Relaxed structures from a DFT study of these cases:
- an O vacancy with added 2 H near the interface of amorphous Al2O3 on bixbyite In2O3(001)
- an O vacancy near the interface of amorphous Al2O3 on bixbyite In2O3(001)

They can include metastable forms and reference structures, such as a clean host or a free molecule. Learned potentials proposed many of the starting structures, and made any amorphous part.

A periodic cell (Al44H2In48O137, charge +2), relaxed in r2SCAN:
231
Lattice="10.1571 0 0 0 10.1571 0 0 0 26.5713" pbc="T T T"
O 8.786 6.338 0.006
O 6.5 4.057 0.092
O 1.941 4.509 0.271
O 3.863 9.48 0.328
In 2.672 7.772 0.949
In 7.86 2.693 1.114
In 0.072 4.958 1.095
In 0.204 9.834 1.061
In 5.279 0.569 1.236
In 2.697 2.784 1.229
In 7.594 7.758 1.151
In 5.345 5.431 1.272
O 9.304 1.238 2.086
O 1.201 6.437 2.134
O 6.297 9.097 2.136
O 4.2 4.024 2.224
O 4 6.79 2.339
O 1.714 9.167 2.403
O 3.657 1.333 2.537
O 8.732 4.121 2.487
O 6.792 6.333 2.533
O 9.071 8.657 2.469
O 6.5 1.737 2.613
O 1.368 3.628 2.684
In 7.82 0.116 3.315
In 2.657 5.237 3.307
In 0.479 7.754 3.641
In 9.977 2.656 3.672
In 5.519 7.747 3.667
In 4.917 2.665 3.753
In 2.669 0.139 3.978
In 7.792 5.207 4.059
O 1.351 1.683 4.83
O 6.447 3.655 4.832
O 9.116 6.788 4.8
O 4.009 8.71 4.761
O 8.747 1.245 4.869
O 3.66 4.123 4.906
O 1.734 6.337 4.878
O 6.799 9.174 4.854
O 6.325 6.419 5.243
O 1.26 9.088 5.207
O 4.109 1.315 5.273
O 9.212 4.007 5.263
In 0.164 0.47 6.207
In 2.694 2.68 6.207
In 7.788 2.667 6.218
In 5.23 4.871 6.228
In 0.172 5.556 6.202
In 2.681 7.753 6.2
In 7.766 7.755 6.193
In 5.24 9.944 6.192
O 6.351 1.329 7.188
O 1.276 4.018 7.211
O 4.109 6.409 7.192
O 9.202 9.089 7.178
O 3.663 9.173 7.55
O 1.738 1.249 7.584
O 9.127 1.696 7.646
O 6.808 4.088 7.567
O 8.749 6.332 7.551
O 1.359 6.784 7.646
O 6.432 8.722 7.624
O 4.035 3.624 7.678
In 7.775 0.128 8.381
In 2.696 5.204 8.405
In 0.525 2.659 8.743
In 9.97 7.748 8.729
In 4.886 7.757 8.718
In 5.586 2.66 8.755
In 2.714 0.137 9.091
In 7.799 5.203 9.069
O 6.436 6.784 9.825
O 9.152 3.629 9.866
O 3.651 6.333 9.949
O 1.352 8.721 9.877
O 8.745 9.176 9.942
O 6.815 1.22 9.952
O 4.052 1.696 9.96
O 1.755 4.082 9.998
O 6.396 4.006 10.316
O 9.224 6.395 10.335
O 4.128 9.108 10.333
O 1.285 1.322 10.365
In 7.827 2.65 11.237
In 5.257 5.552 11.213
In 7.762 7.75 11.233
In 5.239 0.48 11.317
In 2.699 2.631 11.343
In 0.196 4.842 11.271
In 2.691 7.772 11.255
In 0.158 9.934 11.276
O 4.153 4.001 12.205
O 9.233 1.31 12.342
O 1.258 6.383 12.347
O 6.333 9.084 12.3
O 6.488 1.753 12.647
O 8.847 4.031 12.631
O 6.825 6.304 12.564
O 4.044 6.834 12.634
O 9.107 8.717 12.67
O 1.712 9.132 12.665
O 1.447 3.608 12.815
O 3.667 1.287 12.898
In 7.761 0.09 13.417
In 2.783 5.259 13.395
In 4.992 2.765 13.777
In 0.437 7.697 13.804
In 5.547 7.664 13.806
In 10.052 2.617 13.868
In 8.009 5.309 14.028
In 2.627 10.132 14.264
O 4.307 4.647 14.832
O 8.93 6.965 14.88
O 6.843 3.659 14.95
O 4.24 9.019 14.955
O 1.118 1.28 15.088
O 6.884 9.04 15.065
O 8.684 1.147 15.153
O 2.158 6.259 15.234
O 5.745 1.354 15.258
O 9.676 4.182 15.332
O 6.405 6.38 15.297
O 1.138 8.827 15.469
H 1.096 4.006 15.616
Al 7.275 2.095 15.714
Al 5.469 9.89 15.848
O 1.968 3.688 15.995
Al 5.944 4.826 15.992
Al 7.846 7.867 16.023
Al 10.135 0.062 16.116
Al 3.183 5.02 16.257
H 3.322 1.216 16.39
Al 1.926 2.015 16.718
Al 1.619 7.271 16.678
Al 9.472 5.007 16.866
O 9.051 8.992 16.891
O 4.721 4.173 17.122
O 7.683 4.958 17.217
O 0.032 6.559 17.23
O 7.247 2.18 17.446
O 0.627 1.037 17.519
O 7.005 7.528 17.549
O 2.8 6.11 17.63
O 5.667 9.918 17.576
O 1.404 8.491 18.031
O 2.417 2.889 18.344
O 9.743 3.924 18.305
Al 9.788 8.077 18.365
Al 4.154 3.3 18.533
Al 7.978 3.395 18.569
Al 6.507 0.971 18.654
Al 7.405 6.153 18.652
Al 5.888 8.393 18.725
O 4.124 8.04 18.948
Al 0.732 0.696 19.275
Al 1.069 3.626 19.321
Al 2.571 8.733 19.334
O 4.997 1.925 19.361
Al 3.304 6.253 19.394
O 7.028 4.521 19.548
O 8.864 6.913 19.509
O 4.258 4.658 19.622
O 9.716 9.522 19.607
O 2.451 0.3 19.721
O 6.216 6.901 19.731
O 6.862 9.668 19.676
O 7.661 1.994 19.791
O 0.299 2.203 20.133
O 1.867 4.893 20.244
O 2.079 7.345 20.297
Al 8.302 9.65 20.733
Al 3.907 1.035 20.77
Al 5.889 5.5 20.755
Al 6.393 2.629 20.963
O 4.216 6.277 21.276
Al 8.559 6.719 21.307
Al 3.627 4.278 21.377
Al 9.238 2.329 21.515
O 3.075 2.501 21.476
O 5.537 1.235 21.708
O 5.413 3.977 21.706
Al 1.642 6.186 21.661
O 3.711 9.525 21.766
O 9.082 0.585 21.947
O 7.27 5.708 21.899
O 7.916 8.316 21.85
O 10.045 6.091 22.033
O 7.729 3.02 22.05
Al 3.949 7.754 22.237
O 0.121 3.401 22.475
O 2.46 4.689 22.678
Al 1.799 2.877 22.802
O 1.435 0.986 22.892
O 2.35 7.392 22.869
Al 6.967 4.247 23.146
Al 2.879 0.021 23.191
Al 10.099 0.11 23.375
Al 9.96 4.941 23.448
Al 6.928 8.251 23.39
Al 5.709 1.17 23.475
O 5.2 7.728 23.503
O 0.059 8.611 23.944
O 6.885 10.006 23.971
O 4.071 0.951 24.087
O 6.151 2.731 24.127
O 8.439 4.641 24.221
O 6.109 5.364 24.22
O 7.931 7.338 24.475
O 1.605 3.18 24.577
O 0.839 5.899 24.581
Al 1.729 7.732 24.559
O 2.469 9.378 24.648
O 9.45 1.089 24.749
Al 4.815 6.353 24.917
Al 2.308 4.891 25.169
O 4.082 4.586 25.298
Al 7.473 5.753 25.335
Al 7.908 0.356 25.375
Al 9.429 7.774 25.402
O 3.119 6.824 25.45
Al 0.444 2.264 25.571
Al 5.267 3.289 25.557
Al 3.216 0.491 25.743
O 6.001 6.742 26.312
O 0.866 8.087 26.312
O 8.597 9.159 26.309
O 4.219 2.018 26.414
O 1.58 1.184 26.509
O 6.919 1.192 26.497
O 9.576 3.23 26.567

A periodic cell (Al44H2In48O137, charge +2), relaxed in r2SCAN:
231
Lattice="10.1571 0 0 0 10.1571 0 0 0 26.5713" pbc="T T T"
O 6.507 4.059 0.104
O 1.972 4.532 0.284
O 3.885 9.487 0.33
In 2.684 7.786 0.952
In 7.881 2.711 1.109
In 0.087 4.975 1.081
In 7.608 7.768 1.142
In 0.219 9.847 1.063
In 5.297 0.579 1.238
In 2.712 2.792 1.236
In 5.353 5.442 1.253
O 9.316 1.253 2.084
O 1.206 6.449 2.132
O 6.311 9.105 2.131
O 4.214 4.036 2.225
O 4.012 6.798 2.329
O 1.725 9.176 2.406
O 3.67 1.338 2.539
O 8.748 4.139 2.477
O 6.801 6.343 2.52
O 9.081 8.669 2.464
O 6.513 1.747 2.614
O 1.379 3.635 2.684
In 7.828 0.126 3.312
In 2.665 5.245 3.301
In 0.483 7.761 3.639
In 9.985 2.668 3.671
In 5.525 7.756 3.658
In 4.924 2.672 3.752
In 2.674 0.146 3.979
In 7.793 5.216 4.049
O 1.353 1.687 4.827
O 6.45 3.664 4.828
O 9.115 6.798 4.795
O 4.011 8.714 4.758
O 8.75 1.254 4.866
O 3.66 4.128 4.904
O 1.736 6.342 4.873
O 6.801 9.184 4.852
O 6.323 6.426 5.234
O 1.26 9.094 5.207
O 4.112 1.321 5.274
O 9.209 4.014 5.256
In 0.16 0.475 6.205
In 2.693 2.684 6.203
In 7.785 2.673 6.214
In 5.227 4.878 6.223
In 0.168 5.564 6.194
In 2.679 7.757 6.196
In 7.762 7.762 6.188
In 5.238 9.947 6.191
O 6.347 1.334 7.192
O 1.267 4.021 7.199
O 4.105 6.413 7.188
O 9.193 9.097 7.178
O 8.738 6.334 7.545
O 3.658 9.177 7.547
O 1.73 1.255 7.58
O 9.118 1.7 7.643
O 6.798 4.091 7.559
O 1.349 6.789 7.639
O 6.426 8.725 7.624
O 4.027 3.629 7.676
In 7.765 0.136 8.384
In 2.683 5.207 8.395
In 0.511 2.669 8.736
In 9.953 7.75 8.723
In 4.877 7.761 8.717
In 5.577 2.662 8.753
In 2.697 0.134 9.085
In 7.78 5.208 9.061
O 6.416 6.785 9.834
O 4.04 1.689 9.949
O 9.126 3.624 9.864
O 3.636 6.333 9.939
O 1.331 8.722 9.867
O 8.722 9.179 9.946
O 6.806 1.225 9.967
O 1.729 4.095 9.985
O 6.381 4.011 10.303
O 9.197 6.403 10.326
O 4.105 9.101 10.335
O 1.269 1.324 10.352
In 5.232 5.543 11.21
In 7.742 7.744 11.245
In 2.665 7.75 11.237
In 5.221 0.476 11.314
In 2.684 2.643 11.315
In 7.798 2.671 11.258
In 0.141 4.837 11.266
In 0.131 9.951 11.26
O 4.148 3.991 12.18
O 1.216 6.373 12.345
O 6.304 9.079 12.307
O 9.24 1.339 12.382
O 8.764 4.075 12.64
O 6.788 6.312 12.584
O 3.992 6.798 12.644
O 1.677 9.114 12.628
O 6.462 1.756 12.673
O 1.363 3.592 12.747
O 9.093 8.731 12.66
O 3.638 1.264 12.873
In 7.752 0.104 13.384
In 2.709 5.217 13.371
In 4.932 2.746 13.815
In 5.505 7.619 13.809
In 0.413 7.692 13.799
In 10.016 2.714 13.906
In 7.851 5.266 14.113
In 2.594 10.119 14.184
O 3.682 4.13 14.837
O 8.874 6.97 14.841
O 4.215 9.032 14.937
O 6.918 8.993 15.018
O 6.657 3.6 15.056
O 8.734 1.134 15.176
O 1.288 1.465 15.235
O 2.161 6.364 15.235
O 5.75 1.286 15.289
O 6.076 6.158 15.259
O 9.255 4.084 15.361
O 1.105 8.971 15.397
Al 7.278 2.064 15.752
Al 5.514 9.808 15.803
Al 8.033 8.014 15.995
Al 0.009 0.154 16.123
Al 6.04 4.761 16.292
Al 3.022 4.974 16.278
O 1.47 4.034 16.415
H 3.619 1.35 16.534
Al 1.669 7.285 16.715
Al 1.579 2.335 16.833
Al 10.039 4.83 16.752
O 9.139 9.064 16.92
H 3.379 0.917 17.103
O 4.609 4.119 17.117
O 0.053 6.55 17.187
O 7.502 4.859 17.399
O 7.083 7.57 17.39
O 7.283 2.062 17.509
O 5.626 9.824 17.526
O 0.536 1.114 17.586
O 2.824 6.136 17.654
O 1.444 8.53 18.015
O 9.734 3.92 18.337
O 2.393 2.848 18.407
Al 9.844 8.149 18.399
Al 7.974 3.399 18.478
Al 7.59 6.286 18.459
Al 4.15 3.247 18.577
Al 5.849 8.274 18.628
Al 6.468 0.821 18.684
O 4.12 8.019 18.977
Al 0.709 0.722 19.342
O 4.934 1.785 19.295
Al 1.054 3.645 19.415
Al 3.315 6.238 19.431
O 6.188 6.603 19.41
Al 2.583 8.742 19.368
O 8.902 6.953 19.476
O 6.769 9.444 19.625
O 9.701 9.55 19.622
O 2.428 0.306 19.731
O 6.87 3.947 19.706
O 4.244 4.584 19.679
O 7.687 1.514 19.951
O 0.295 2.229 20.206
O 1.845 4.942 20.249
O 2.071 7.362 20.307
Al 5.927 5.358 20.638
Al 8.197 9.866 20.678
Al 3.937 1.033 20.772
Al 6.513 2.611 20.928
O 4.283 6.303 21.215
Al 8.575 6.813 21.297
O 3.101 2.505 21.49
Al 3.71 4.257 21.455
Al 9.309 2.311 21.643
O 5.554 1.262 21.702
O 7.313 5.701 21.736
Al 1.657 6.203 21.674
O 3.728 9.532 21.746
O 5.457 3.971 21.799
O 7.888 8.402 21.802
O 9.154 0.573 22.009
O 10.053 6.143 22.032
O 7.785 2.992 22.09
Al 3.997 7.757 22.212
O 0.179 3.436 22.539
O 2.51 4.704 22.689
Al 1.854 2.886 22.843
O 1.48 1 22.913
O 2.405 7.39 22.868
Al 6.949 4.26 23.11
Al 2.923 0.025 23.192
Al 0.002 0.094 23.401
Al 9.961 4.99 23.444
Al 6.946 8.321 23.362
Al 5.735 1.212 23.467
O 5.223 7.781 23.494
O 0.11 8.592 23.945
O 6.911 10.056 23.969
O 4.106 0.958 24.09
O 6.172 2.76 24.146
O 8.432 4.688 24.183
O 6.127 5.431 24.159
O 7.957 7.391 24.436
O 1.694 3.166 24.615
O 0.877 5.894 24.574
Al 1.762 7.736 24.557
O 2.495 9.387 24.648
O 9.501 1.089 24.767
Al 4.84 6.385 24.903
Al 2.349 4.899 25.181
O 4.13 4.61 25.317
Al 7.485 5.812 25.283
Al 7.935 0.384 25.374
O 3.144 6.834 25.45
Al 9.45 7.799 25.399
Al 0.487 2.273 25.58
Al 5.286 3.286 25.579
Al 3.239 0.499 25.746
O 6.031 6.758 26.292
O 0.888 8.097 26.316
O 8.616 9.178 26.304
O 4.233 2.023 26.421
O 1.603 1.186 26.529
O 6.941 1.209 26.501
O 8.801 6.363 26.544
O 9.601 3.249 26.551

A periodic cell (Al44H2In48O137, charge +2), relaxed in r2SCAN:
231
Lattice="10.1571 0 0 0 10.1571 0 0 0 26.5713" pbc="T T T"
O 6.512 4.058 0.107
O 1.974 4.537 0.28
O 3.887 9.488 0.337
In 2.688 7.786 0.95
In 7.884 2.711 1.11
In 0.091 4.979 1.075
In 7.607 7.769 1.14
In 0.22 9.846 1.062
In 5.299 0.583 1.24
In 2.714 2.798 1.232
In 5.351 5.443 1.249
O 9.32 1.254 2.088
O 1.207 6.45 2.137
O 6.314 9.109 2.133
O 4.214 4.042 2.229
O 4.012 6.801 2.333
O 1.726 9.178 2.41
O 3.672 1.346 2.542
O 8.752 4.144 2.479
O 6.798 6.347 2.521
O 9.08 8.671 2.465
O 6.515 1.753 2.618
O 1.384 3.639 2.685
In 7.831 0.131 3.31
In 2.664 5.253 3.301
In 0.484 7.768 3.639
In 9.986 2.677 3.667
In 5.524 7.763 3.655
In 4.926 2.681 3.752
In 2.672 0.157 3.978
In 7.796 5.226 4.046
O 1.354 1.702 4.832
O 6.45 3.678 4.829
O 9.116 6.808 4.798
O 4.012 8.724 4.759
O 8.751 1.266 4.867
O 3.661 4.142 4.908
O 1.737 6.352 4.88
O 6.801 9.194 4.851
O 6.323 6.438 5.236
O 1.26 9.107 5.208
O 4.108 1.336 5.276
O 9.215 4.027 5.26
In 0.161 0.491 6.203
In 2.692 2.703 6.203
In 7.788 2.689 6.21
In 5.226 4.894 6.221
In 0.168 5.579 6.199
In 2.677 7.773 6.197
In 7.762 7.775 6.184
In 5.238 9.96 6.184
O 6.346 1.351 7.179
O 1.27 4.042 7.217
O 4.102 6.427 7.195
O 9.195 9.112 7.173
O 8.739 6.354 7.55
O 3.654 9.197 7.547
O 1.73 1.278 7.584
O 9.123 1.719 7.646
O 6.8 4.109 7.56
O 1.35 6.808 7.65
O 6.424 8.739 7.621
O 4.024 3.649 7.681
In 7.766 0.15 8.368
In 2.683 5.227 8.409
In 0.517 2.689 8.742
In 5.578 2.68 8.743
In 4.872 7.778 8.711
In 9.952 7.771 8.726
In 2.698 0.164 9.084
In 7.778 5.231 9.061
O 6.411 6.804 9.831
O 6.806 1.243 9.938
O 9.136 3.657 9.858
O 1.326 8.757 9.872
O 8.72 9.2 9.938
O 4.039 1.727 9.963
O 1.739 4.123 10.024
O 3.63 6.356 9.958
O 6.376 4.027 10.307
O 9.194 6.425 10.336
O 4.101 9.124 10.321
O 1.276 1.361 10.364
In 7.819 2.679 11.227
In 5.237 5.565 11.215
In 2.659 7.8 11.243
In 7.729 7.77 11.238
In 5.229 0.482 11.284
In 2.694 2.671 11.349
In 0.138 4.863 11.283
In 0.123 9.99 11.258
O 4.172 4.043 12.276
O 6.291 9.095 12.302
O 9.218 1.356 12.368
O 1.194 6.417 12.363
O 6.484 1.755 12.608
O 8.77 4.083 12.639
O 6.785 6.329 12.583
O 3.988 6.84 12.643
O 9.061 8.776 12.644
O 1.666 9.159 12.644
O 1.392 3.63 12.813
O 3.644 1.278 12.869
In 7.716 0.119 13.414
In 2.715 5.304 13.368
In 5.015 2.672 13.784
In 5.511 7.637 13.821
In 0.349 7.754 13.765
In 9.997 2.686 13.911
In 7.832 5.255 14.113
In 2.598 10.141 14.238
H 2.682 3.233 14.69
O 3.446 3.815 14.832
O 8.832 6.977 14.804
O 4.211 9.027 14.927
O 6.889 8.955 15.031
O 1.169 1.376 15.119
O 6.616 3.589 15.061
O 8.707 1.094 15.178
O 5.846 1.236 15.206
O 5.968 6.087 15.218
O 2.317 6.242 15.281
O 9.212 4.034 15.375
O 1.125 8.851 15.43
Al 7.307 2.067 15.761
Al 5.484 9.817 15.817
Al 8.032 8.008 16.002
Al 0.023 0.137 16.113
Al 6.057 4.762 16.329
O 1.478 3.881 16.427
Al 2.972 4.911 16.391
H 3.31 1.494 16.459
Al 1.649 7.25 16.694
Al 1.844 2.143 16.838
Al 10.061 4.719 16.767
O 9.142 9.046 16.92
O 4.566 4.148 17.07
O 0.052 6.467 17.108
O 7.49 4.827 17.418
O 7.077 7.524 17.375
O 7.261 2.063 17.508
O 5.637 9.813 17.53
O 0.609 1.061 17.564
O 2.744 6.083 17.72
O 1.431 8.47 18.026
O 9.72 3.913 18.385
Al 9.844 8.159 18.411
O 2.401 2.856 18.496
Al 7.979 3.351 18.528
Al 7.61 6.26 18.465
Al 4.146 3.22 18.561
Al 5.859 8.258 18.631
Al 6.461 0.815 18.683
O 4.127 7.982 18.961
Al 0.736 0.72 19.331
O 4.953 1.786 19.308
Al 1.063 3.633 19.435
O 6.223 6.608 19.434
Al 2.592 8.717 19.353
Al 3.305 6.212 19.458
O 8.926 6.945 19.467
O 6.783 9.442 19.622
O 9.707 9.557 19.62
O 2.44 0.276 19.744
O 6.871 3.954 19.722
O 4.267 4.573 19.662
O 7.697 1.538 19.925
O 0.299 2.209 20.217
O 1.871 4.92 20.301
O 2.087 7.357 20.332
Al 5.927 5.35 20.643
Al 8.208 9.861 20.677
Al 3.936 1.022 20.771
Al 6.503 2.608 20.929
O 4.285 6.287 21.219
Al 8.578 6.802 21.296
Al 3.699 4.246 21.449
O 3.106 2.489 21.507
Al 9.314 2.305 21.648
O 5.563 1.247 21.702
O 7.316 5.693 21.747
Al 1.663 6.199 21.696
O 5.452 3.963 21.805
O 7.896 8.393 21.799
O 3.741 9.523 21.761
O 9.145 0.567 22.015
O 10.055 6.136 22.037
O 7.786 2.983 22.088
Al 3.998 7.748 22.212
O 0.185 3.429 22.547
O 2.529 4.691 22.726
O 1.48 0.99 22.92
Al 1.862 2.875 22.855
O 2.413 7.382 22.885
Al 6.949 4.252 23.11
Al 2.926 0.018 23.196
Al 0.001 0.087 23.403
Al 9.96 4.983 23.448
Al 6.95 8.311 23.36
Al 5.737 1.204 23.467
O 5.228 7.767 23.493
O 0.113 8.586 23.949
O 6.911 10.045 23.972
O 4.108 0.954 24.096
O 6.177 2.749 24.149
O 8.433 4.676 24.189
O 6.128 5.418 24.167
O 7.96 7.381 24.436
O 1.698 3.15 24.627
O 0.875 5.888 24.579
Al 1.766 7.734 24.566
O 2.496 9.385 24.657
O 9.5 1.081 24.772
Al 4.842 6.383 24.903
Al 2.353 4.888 25.17
O 4.134 4.609 25.333
Al 7.488 5.803 25.285
Al 7.933 0.377 25.375
Al 9.452 7.791 25.399
O 3.149 6.835 25.457
Al 0.486 2.263 25.585
Al 5.292 3.285 25.578
Al 3.242 0.498 25.749
O 6.035 6.758 26.294
O 0.888 8.092 26.321
O 8.617 9.171 26.305
O 4.236 2.023 26.425
O 1.604 1.181 26.537
O 6.946 1.204 26.507
O 8.803 6.359 26.547
O 9.605 3.245 26.556

A periodic cell (Al44H2In48O137, charge +2), relaxed in r2SCAN:
231
Lattice="10.1571 0 0 0 10.1571 0 0 0 26.5713" pbc="T T T"
O 6.525 4.058 0.112
O 1.982 4.538 0.273
O 3.895 9.482 0.337
In 2.694 7.785 0.952
In 7.891 2.71 1.117
In 0.102 4.976 1.078
In 7.616 7.77 1.143
In 0.227 9.847 1.065
In 5.302 0.582 1.245
In 2.72 2.803 1.229
In 5.361 5.444 1.253
O 9.326 1.256 2.089
O 1.214 6.455 2.133
O 6.322 9.111 2.132
O 4.219 4.043 2.223
O 4.02 6.804 2.331
O 1.734 9.181 2.407
O 3.675 1.35 2.538
O 8.756 4.15 2.478
O 6.804 6.353 2.521
O 9.087 8.676 2.464
O 6.518 1.755 2.619
O 1.386 3.647 2.678
In 7.838 0.137 3.313
In 2.669 5.259 3.3
In 0.492 7.775 3.638
In 9.989 2.687 3.668
In 5.526 7.772 3.655
In 4.93 2.688 3.751
In 2.673 0.168 3.976
In 7.801 5.236 4.046
O 1.357 1.712 4.825
O 6.452 3.691 4.822
O 9.117 6.822 4.795
O 4.014 8.738 4.753
O 6.801 9.207 4.849
O 8.752 1.279 4.866
O 3.665 4.153 4.899
O 1.742 6.365 4.873
O 6.327 6.452 5.231
O 1.259 9.121 5.205
O 4.108 1.348 5.272
O 9.215 4.041 5.255
In 0.163 0.507 6.203
In 2.692 2.716 6.199
In 7.787 2.705 6.208
In 5.227 4.911 6.215
In 0.168 5.596 6.193
In 2.679 7.79 6.192
In 7.762 7.791 6.184
In 5.238 9.975 6.184
O 6.344 1.369 7.177
O 1.27 4.058 7.193
O 4.109 6.45 7.188
O 9.189 9.133 7.169
O 8.738 6.373 7.545
O 3.653 9.216 7.54
O 1.724 1.296 7.578
O 9.117 1.739 7.643
O 6.801 4.129 7.552
O 1.347 6.828 7.636
O 6.423 8.758 7.62
O 4.026 3.671 7.665
In 7.76 0.175 8.371
In 2.686 5.252 8.386
In 0.507 2.718 8.731
In 5.574 2.704 8.735
In 4.87 7.806 8.715
In 9.952 7.797 8.716
In 2.692 0.179 9.081
In 7.773 5.257 9.057
O 6.409 6.832 9.836
O 6.797 1.27 9.947
O 4.032 1.744 9.928
O 9.128 3.686 9.86
O 3.628 6.381 9.947
O 1.324 8.772 9.856
O 8.717 9.232 9.935
O 1.727 4.16 9.972
O 6.367 4.062 10.29
O 9.193 6.465 10.326
O 4.101 9.147 10.324
O 1.264 1.387 10.354
In 7.789 2.721 11.226
In 5.227 5.592 11.217
In 2.659 7.801 11.24
In 7.722 7.806 11.236
In 0.122 10.012 11.249
In 5.211 0.528 11.297
In 2.695 2.718 11.298
In 0.148 4.92 11.259
O 4.151 4.058 12.207
O 6.278 9.133 12.311
O 9.205 1.39 12.38
O 1.191 6.452 12.414
O 6.468 1.816 12.639
O 8.739 4.15 12.613
O 6.78 6.373 12.592
O 9.051 8.808 12.638
O 1.696 9.178 12.587
O 1.349 3.684 12.705
O 3.978 6.84 12.664
O 3.665 1.319 12.823
In 7.704 0.155 13.405
In 2.699 5.283 13.406
In 4.96 2.768 13.813
In 9.956 2.793 13.831
In 5.494 7.667 13.819
In 0.367 7.847 13.794
In 7.86 5.319 14.113
In 2.612 0.047 14.156
H 2.174 2.629 14.648
O 3.537 3.987 14.821
O 1.558 1.901 14.909
O 8.888 7.013 14.851
O 4.197 9.076 14.914
O 6.889 8.997 15.046
O 6.666 3.635 15.059
O 8.761 1.175 15.218
O 5.848 1.275 15.21
O 0.906 9.389 15.173
O 6.092 6.169 15.269
O 9.27 4.096 15.357
O 2.268 6.339 15.363
Al 7.298 2.109 15.76
Al 5.467 9.86 15.82
Al 7.96 7.967 16.009
Al 9.956 0.135 16.205
Al 6.099 4.782 16.332
Al 3.066 4.869 16.326
O 1.518 3.944 16.541
H 3.35 1.461 16.56
Al 10.061 4.693 16.811
Al 1.924 2.208 16.874
Al 1.722 7.016 16.919
O 9.086 8.977 16.976
O 4.649 4.117 17.108
O 0.066 6.427 17.238
O 7.533 4.814 17.442
O 7.054 7.495 17.417
O 0.623 1.104 17.472
O 7.28 2.053 17.507
O 5.648 9.812 17.536
O 2.868 5.971 17.783
O 1.463 8.441 17.959
O 9.731 3.876 18.421
Al 9.861 8.097 18.416
Al 7.601 6.233 18.509
O 2.439 2.825 18.554
Al 4.186 3.221 18.586
Al 7.994 3.314 18.571
Al 5.877 8.258 18.647
Al 6.478 0.816 18.68
O 4.146 7.978 18.972
Al 0.766 0.729 19.282
O 4.985 1.78 19.329
Al 2.603 8.704 19.331
Al 1.09 3.623 19.458
Al 3.387 6.203 19.51
O 6.222 6.606 19.482
O 8.919 6.937 19.501
O 6.816 9.451 19.623
O 9.751 9.551 19.582
O 2.456 0.26 19.708
O 6.884 3.961 19.745
O 4.3 4.552 19.715
O 7.732 1.566 19.906
O 0.327 2.182 20.214
O 1.897 4.893 20.344
O 2.083 7.334 20.294
Al 5.943 5.336 20.682
Al 8.25 9.837 20.669
Al 3.958 1.01 20.774
Al 6.517 2.601 20.942
O 4.294 6.296 21.239
Al 8.589 6.789 21.322
O 3.123 2.464 21.527
Al 3.712 4.215 21.48
Al 9.331 2.29 21.64
O 5.587 1.233 21.709
Al 1.675 6.192 21.694
O 5.468 3.95 21.839
O 7.333 5.679 21.777
O 7.915 8.386 21.803
O 3.744 9.523 21.758
O 9.163 0.551 22.004
O 10.072 6.126 22.044
O 7.804 2.965 22.099
Al 4.012 7.755 22.232
O 0.201 3.423 22.533
O 2.555 4.676 22.761
O 1.482 0.985 22.927
Al 1.868 2.862 22.867
O 2.416 7.383 22.871
Al 6.969 4.231 23.133
Al 2.933 0.023 23.196
Al 0.006 0.08 23.407
Al 6.968 8.307 23.367
Al 5.751 1.195 23.476
Al 9.976 4.97 23.453
O 5.247 7.764 23.5
O 0.122 8.58 23.949
O 6.925 10.037 23.978
O 4.118 0.953 24.095
O 6.197 2.736 24.164
O 8.452 4.662 24.202
O 6.145 5.407 24.178
O 7.977 7.369 24.436
O 1.693 3.145 24.632
O 0.886 5.888 24.577
Al 1.775 7.728 24.563
O 2.513 9.377 24.651
O 9.504 1.078 24.77
Al 4.858 6.371 24.911
Al 2.367 4.885 25.16
O 4.148 4.601 25.341
Al 7.503 5.794 25.296
Al 7.942 0.374 25.383
O 3.162 6.827 25.443
Al 9.466 7.784 25.403
Al 0.488 2.257 25.592
Al 5.305 3.278 25.588
Al 3.25 0.491 25.751
O 6.048 6.756 26.297
O 0.902 8.09 26.316
O 8.629 9.166 26.305
O 4.244 2.017 26.425
O 1.611 1.173 26.535
O 6.953 1.2 26.513
O 9.611 3.239 26.562
O 8.815 6.356 26.552
